Relaxed crystal structures

Th2HfO6 (P-3m1), relaxed in r2SCAN:
{"group": "P-3m1", "cell": {"a": 3.87, "c": 9.264}, "sites": [["Hf", "1a", 0, 0, 0], ["Th", "2d", "1/3", "2/3", 0.3198], ["O", "2c", 0, 0, 0.2281], ["O", "2d", "1/3", "2/3", 0.0639], ["O", "2d", "1/3", "2/3", 0.59]]}

Th2HfO6 (P2/c), relaxed in r2SCAN:
{"group": "P2/c", "cell": {"a": 8.77, "b": 5.585, "c": 5.531, "beta": 112.16}, "sites": [["Hf", "2e", 0, 0.3033, 0.25], ["Th", "4g", 0.3272, 0.7557, 0.3931], ["O", "4g", 0.152, 0.4484, 0.0745], ["O", "4g", 0.1681, 0.074, 0.4805], ["O", "2f", 0.5, 0.012, 0.25], ["O", "2f", 0.5, 0.5101, 0.25]]}

Pa2HfO7 (R-3m), relaxed in r2SCAN:
{"group": "R-3m", "cell": {"a": 3.814, "c": 30.312}, "sites": [["Hf", "3a", 0, 0, 0], ["Pa", "6c", 0, 0, 0.4309], ["O", "3b", 0, 0, 0.5], ["O", "6c", 0, 0, 0.354], ["O", "6c", 0, 0, 0.0692], ["O", "6c", 0, 0, 0.2224]]}

Th2HfO6 (P21/c), relaxed in r2SCAN:
{"group": "P2_1/c", "cell": {"a": 16.338, "b": 5.527, "c": 5.572, "beta": 94.13}, "sites": [["Hf", "4e", 0.077, 0.0633, 0.2054], ["Th", "4e", 0.2409, 0.5106, 0.1912], ["Th", "4e", 0.4135, 0.0032, 0.2318], ["O", "4e", 0.0015, 0.2834, 0.3957], ["O", "4e", 0.1615, 0.8239, 0.3503], ["O", "4e", 0.154, 0.2868, 0.471], ["O", "4e", 0.328, 0.7458, 0.469], ["O", "4e", 0.3261, 0.2467, 0.4585], ["O", "4e", 0.5002, 0.75, 0.4979]]}

Th10Hf5TiO32 (P2), relaxed in r2SCAN:
{"group": "P2", "cell": {"a": 21.495, "b": 5.585, "c": 5.517, "beta": 94.51}, "sites": [["Ti", "1a", 0, 0.3018, 0], ["Hf", "1b", 0, 0.688, 0.5], ["Th", "1c", 0.5, 0.2328, 0], ["Th", "1d", 0.5, 0.765, 0.5], ["Th", "2e", 0.1215, 0.7527, 0.9828], ["Th", "2e", 0.1214, 0.2453, 0.483], ["Th", "2e", 0.2524, 0.7565, 0.5302], ["Th", "2e", 0.2526, 0.2433, 0.0302], ["Hf", "2e", 0.3767, 0.3051, 0.5142], ["Hf", "2e", 0.3768, 0.6936, 0.014], ["O", "2e", 0.0541, 0.4387, 0.7571], ["O", "2e", 0.0587, 0.5548, 0.2516], ["O", "2e", 0.0579, 0.0901, 0.1352], ["O", "2e", 0.0649, 0.9166, 0.639], ["O", "2e", 0.1878, 0.0136, 0.7565], ["O", "2e", 0.1863, 0.5107, 0.7562], ["O", "2e", 0.1856, 0.988, 0.2557], ["O", "2e", 0.1882, 0.489, 0.257], ["O", "2e", 0.3121, 0.0752, 0.3687], ["O", "2e", 0.3128, 0.9243, 0.8686], ["O", "2e", 0.3189, 0.4491, 0.7636], ["O", "2e", 0.3195, 0.551, 0.2645], ["O", "2e", 0.4348, 0.4483, 0.2666], ["O", "2e", 0.4346, 0.5489, 0.7663], ["O", "2e", 0.4391, 0.0699, 0.6659], ["O", "2e", 0.4393, 0.9278, 0.1662]]}

Th2HfO6 (Pbcn), relaxed in r2SCAN:
{"group": "Pbcn", "cell": {"a": 16.23, "b": 5.593, "c": 5.533}, "sites": [["Th", "8d", 0.1637, 0.24, 0.1959], ["Hf", "4c", 0, 0.6933, 0.25], ["O", "8d", 0.0759, 0.4482, 0.4817], ["O", "8d", 0.0843, 0.075, 0.8768], ["O", "8d", 0.2484, 0.4886, 0.9492]]}

Th7Hf3O20 (P1), relaxed in r2SCAN:
{"group": "P1", "cell": {"a": 14.041, "b": 5.563, "c": 5.537, "alpha": 89.99, "beta": 103.8, "gamma": 90.92}, "sites": [["Hf", "1a", 0, 0.303, 0], ["Hf", "1a", 0.0008, 0.6933, 0.4981], ["Hf", "1a", 0.3965, 0.2462, 0.2081], ["Th", "1a", 0.1955, 0.7627, 0.06], ["Th", "1a", 0.1951, 0.2443, 0.5624], ["Th", "1a", 0.3963, 0.7403, 0.6809], ["Th", "1a", 0.5987, 0.7323, 0.3039], ["Th", "1a", 0.599, 0.2373, 0.8061], ["Th", "1a", 0.8053, 0.7524, 0.9346], ["Th", "1a", 0.8054, 0.2361, 0.435], ["O", "1a", 0.0878, 0.447, 0.7847], ["O", "1a", 0.0931, 0.5492, 0.2897], ["O", "1a", 0.9096, 0.4495, 0.2108], ["O", "1a", 0.9092, 0.5508, 0.7099], ["O", "1a", 0.0987, 0.0715, 0.1844], ["O", "1a", 0.1038, 0.9264, 0.6877], ["O", "1a", 0.8987, 0.0707, 0.809], ["O", "1a", 0.9025, 0.9262, 0.3116], ["O", "1a", 0.3028, 0.4674, 0.3373], ["O", "1a", 0.3095, 0.0455, 0.9181], ["O", "1a", 0.2823, 0.5395, 0.831], ["O", "1a", 0.295, 0.9857, 0.393], ["O", "1a", 0.4839, 0.439, 0.0202], ["O", "1a", 0.4893, 0.0193, 0.4458], ["O", "1a", 0.4987, 0.4987, 0.5113], ["O", "1a", 0.5117, 0.942, 0.9635], ["O", "1a", 0.7062, 0.0005, 0.1206], ["O", "1a", 0.6994, 0.4973, 0.117], ["O", "1a", 0.6981, 0.981, 0.6158], ["O", "1a", 0.7046, 0.4828, 0.6215]]}

Th14Hf7TiO44 (P1), relaxed in r2SCAN:
{"group": "P1", "cell": {"a": 29.554, "b": 5.585, "c": 5.521, "alpha": 90, "beta": 88.98, "gamma": 90}, "sites": [["Ti", "1a", 0, 0.3024, -0.0004], ["Hf", "1a", 0, 0.6882, 0.4996], ["Hf", "1a", 0.273, 0.3029, 0.3734], ["Hf", "1a", 0.2731, 0.6964, 0.8731], ["Hf", "1a", 0.7269, 0.3054, 0.6273], ["Hf", "1a", 0.7268, 0.6938, 0.1276], ["Hf", "1a", 0.5481, 0.3047, 0.748], ["Hf", "1a", 0.5481, 0.6935, 0.2479], ["Th", "1a", 0.0881, 0.7532, 0.9364], ["Th", "1a", 0.088, 0.2455, 0.4366], ["Th", "1a", 0.9119, 0.7531, 0.0628], ["Th", "1a", 0.912, 0.2456, 0.5626], ["Th", "1a", 0.183, 0.7563, 0.4344], ["Th", "1a", 0.1831, 0.2441, 0.9342], ["Th", "1a", 0.817, 0.7568, 0.5645], ["Th", "1a", 0.8169, 0.2436, 0.0647], ["Th", "1a", 0.363, 0.7547, 0.3121], ["Th", "1a", 0.363, 0.2434, 0.8121], ["Th", "1a", 0.4581, 0.7553, 0.8107], ["Th", "1a", 0.4581, 0.2429, 0.3106], ["Th", "1a", 0.6375, 0.7652, 0.6878], ["Th", "1a", 0.6375, 0.233, 0.1878], ["O", "1a", 0.0392, 0.439, 0.7362], ["O", "1a", 0.0425, 0.5553, 0.2289], ["O", "1a", 0.042, 0.0906, 0.1128], ["O", "1a", 0.047, 0.917, 0.614], ["O", "1a", 0.9607, 0.439, 0.2629], ["O", "1a", 0.9575, 0.5552, 0.7703], ["O", "1a", 0.958, 0.0906, 0.8865], ["O", "1a", 0.953, 0.917, 0.3853], ["O", "1a", 0.1362, 0.0141, 0.6851], ["O", "1a", 0.135, 0.5112, 0.6854], ["O", "1a", 0.1346, 0.9882, 0.1851], ["O", "1a", 0.1364, 0.4893, 0.1855], ["O", "1a", 0.8638, 0.0141, 0.3141], ["O", "1a", 0.8649, 0.5111, 0.3138], ["O", "1a", 0.8655, 0.9882, 0.814], ["O", "1a", 0.8636, 0.4893, 0.8137], ["O", "1a", 0.2265, 0.0738, 0.2486], ["O", "1a", 0.227, 0.9264, 0.7481], ["O", "1a", 0.2311, 0.4493, 0.643], ["O", "1a", 0.2315, 0.5514, 0.1437], ["O", "1a", 0.7737, 0.0755, 0.7485], ["O", "1a", 0.7732, 0.9245, 0.2488], ["O", "1a", 0.7688, 0.4493, 0.3562], ["O", "1a", 0.7684, 0.5513, 0.8555], ["O", "1a", 0.3149, 0.4478, 0.1033], ["O", "1a", 0.3148, 0.5497, 0.6031], ["O", "1a", 0.3192, 0.0727, 0.4981], ["O", "1a", 0.3193, 0.9255, 0.9983], ["O", "1a", 0.6848, 0.4484, 0.8967], ["O", "1a", 0.6849, 0.5491, 0.397], ["O", "1a", 0.6816, 0.0703, 0.4991], ["O", "1a", 0.6815, 0.928, -0.0011], ["O", "1a", 0.4105, 0.0115, 0.0612], ["O", "1a", 0.4106, 0.5095, 0.0612], ["O", "1a", 0.4105, 0.9866, 0.5611], ["O", "1a", 0.4106, 0.4887, 0.5612], ["O", "1a", 0.5015, 0.0744, 0.6266], ["O", "1a", 0.5016, 0.9237, 0.1266], ["O", "1a", 0.5064, 0.4483, 0.0192], ["O", "1a", 0.5064, 0.5498, 0.5192], ["O", "1a", 0.5902, 0.4488, 0.4788], ["O", "1a", 0.5901, 0.5494, 0.9787], ["O", "1a", 0.5934, 0.0701, 0.8766], ["O", "1a", 0.5935, 0.928, 0.3766]]}
